Relaxed structures from a DFT study of interstitial H at the coherent twin boundary on (112) in Ta (Im-3m)

They can include metastable forms and reference structures, such as a clean host or a free molecule. Learned potentials proposed many of the starting structures, and made any amorphous part.

A guest at one site (HTa156), relaxed in r2SCAN with the slip held:
157
Lattice="0 -9.348 0 8.5867 4.674 0 0 0 35.1495" pbc="T T T"
Ta 0.462 -7.019 0.621
Ta 3.405 -7.017 0.637
Ta 3.372 -2.384 0.644
Ta 0.498 -2.358 0.655
Ta 6.225 -2.343 0.65
Ta 6.228 2.334 0.655
H 1.934 -7.829 1.6
Ta 2.418 -4.698 2.011
Ta 5.277 -4.691 2.008
Ta 8.119 -4.713 2.006
Ta 2.451 -0.168 2.034
Ta 5.287 -0.021 2.012
Ta 8.135 -0.018 1.998
Ta 1.462 -7.033 3.38
Ta 1.452 -2.389 3.375
Ta 4.327 -2.359 3.363
Ta 7.194 -2.353 3.357
Ta 4.337 2.323 3.372
Ta 7.175 2.325 3.363
Ta 0.499 -4.687 4.715
Ta 3.364 -4.687 4.714
Ta 6.224 -4.674 4.71
Ta 0.499 -0.012 4.708
Ta 3.371 -0.02 4.72
Ta 6.226 -0.007 4.71
Ta 2.394 -7.014 6.067
Ta 2.395 -2.343 6.071
Ta 5.259 -2.336 6.068
Ta 8.123 -2.336 6.062
Ta 5.258 2.339 6.064
Ta 8.117 2.339 6.066
Ta 1.443 -4.671 7.376
Ta 4.306 -4.672 7.374
Ta 7.167 -4.668 7.371
Ta 1.442 0 7.371
Ta 4.305 0.001 7.373
Ta 7.168 0.003 7.371
Ta 0.585 -7.008 8.772
Ta 3.447 -7.009 8.774
Ta 0.585 -2.334 8.776
Ta 3.445 -2.336 8.775
Ta 6.309 -2.334 8.774
Ta 6.31 2.341 8.773
Ta 2.018 -4.676 10.124
Ta 4.88 -4.675 10.123
Ta 7.742 -4.674 10.123
Ta 2.018 -0.001 10.122
Ta 4.88 -0.001 10.122
Ta 7.742 -0.001 10.121
Ta 0.012 -7.015 11.524
Ta 2.875 -7.015 11.524
Ta 0.012 -2.341 11.524
Ta 2.874 -2.34 11.525
Ta 5.736 -2.341 11.525
Ta 5.737 2.334 11.523
Ta 0.962 -4.679 12.831
Ta 3.824 -4.679 12.831
Ta 6.687 -4.679 12.831
Ta 0.962 -0.005 12.831
Ta 3.825 -0.005 12.83
Ta 6.687 -0.005 12.83
Ta 1.928 -7.016 14.184
Ta 1.928 -2.342 14.184
Ta 4.79 -2.342 14.184
Ta 7.652 -2.342 14.184
Ta 4.79 2.332 14.184
Ta 7.652 2.332 14.184
Ta 0.024 -4.679 15.533
Ta 2.886 -4.679 15.533
Ta 5.749 -4.679 15.533
Ta 0.024 -0.005 15.533
Ta 2.886 -0.005 15.533
Ta 5.748 -0.005 15.533
Ta 0.979 -7.016 16.882
Ta 3.841 -7.016 16.881
Ta 0.979 -2.342 16.882
Ta 3.841 -2.341 16.882
Ta 6.703 -2.342 16.882
Ta 6.703 2.332 16.881
Ta 1.927 -4.678 18.231
Ta 4.79 -4.678 18.231
Ta 7.652 -4.678 18.231
Ta 1.927 -0.004 18.231
Ta 4.79 -0.004 18.231
Ta 7.652 -0.004 18.231
Ta 0.014 -7.013 19.581
Ta 2.876 -7.013 19.581
Ta 0.014 -2.339 19.581
Ta 2.876 -2.339 19.581
Ta 5.738 -2.339 19.581
Ta 5.738 2.335 19.581
Ta 0.968 -4.674 20.929
Ta 3.83 -4.674 20.929
Ta 6.693 -4.674 20.929
Ta 0.968 0 20.929
Ta 3.83 0 20.929
Ta 6.693 0 20.929
Ta 1.926 -7.009 22.279
Ta 1.926 -2.335 22.278
Ta 4.788 -2.335 22.278
Ta 7.65 -2.335 22.279
Ta 4.788 2.339 22.278
Ta 7.65 2.339 22.278
Ta 0.028 -4.669 23.632
Ta 2.891 -4.669 23.632
Ta 5.753 -4.669 23.632
Ta 0.028 0.005 23.632
Ta 2.891 0.005 23.632
Ta 5.753 0.005 23.632
Ta 0.978 -7.002 24.939
Ta 3.84 -7.002 24.939
Ta 0.978 -2.328 24.938
Ta 3.841 -2.327 24.938
Ta 6.703 -2.328 24.939
Ta 6.703 2.346 24.938
Ta 1.832 -4.66 26.339
Ta 4.694 -4.66 26.34
Ta 7.556 -4.66 26.341
Ta 1.832 0.014 26.34
Ta 4.694 0.015 26.34
Ta 7.556 0.014 26.34
Ta 0.396 -6.991 27.689
Ta 3.257 -6.99 27.688
Ta 0.396 -2.318 27.687
Ta 3.259 -2.317 27.687
Ta 6.121 -2.316 27.688
Ta 6.119 2.358 27.687
Ta 2.402 -4.651 29.09
Ta 8.127 -4.652 29.091
Ta 5.265 -4.65 29.09
Ta 2.402 0.023 29.09
Ta 5.264 0.025 29.092
Ta 8.127 0.023 29.09
Ta 1.455 -6.989 30.399
Ta 4.314 -6.985 30.398
Ta 1.453 -2.317 30.393
Ta 4.315 -2.313 30.395
Ta 7.178 -2.312 30.397
Ta 7.175 2.361 30.396
Ta 0.488 -4.656 31.749
Ta 3.351 -4.656 31.749
Ta 0.492 0.014 31.747
Ta 3.352 0.017 31.75
Ta 6.215 -4.654 31.751
Ta 6.214 0.023 31.751
Ta 2.4 -7.008 33.104
Ta 2.392 -2.333 33.092
Ta 5.257 -2.321 33.097
Ta 8.118 -2.323 33.095
Ta 8.119 2.348 33.096
Ta 5.258 2.354 33.105
Ta 4.316 -4.671 34.446
Ta 7.175 -4.67 34.449
Ta 1.442 -0.032 34.429
Ta 7.165 0.005 34.448
Ta 1.437 -4.679 34.451
Ta 4.309 -0.002 34.45
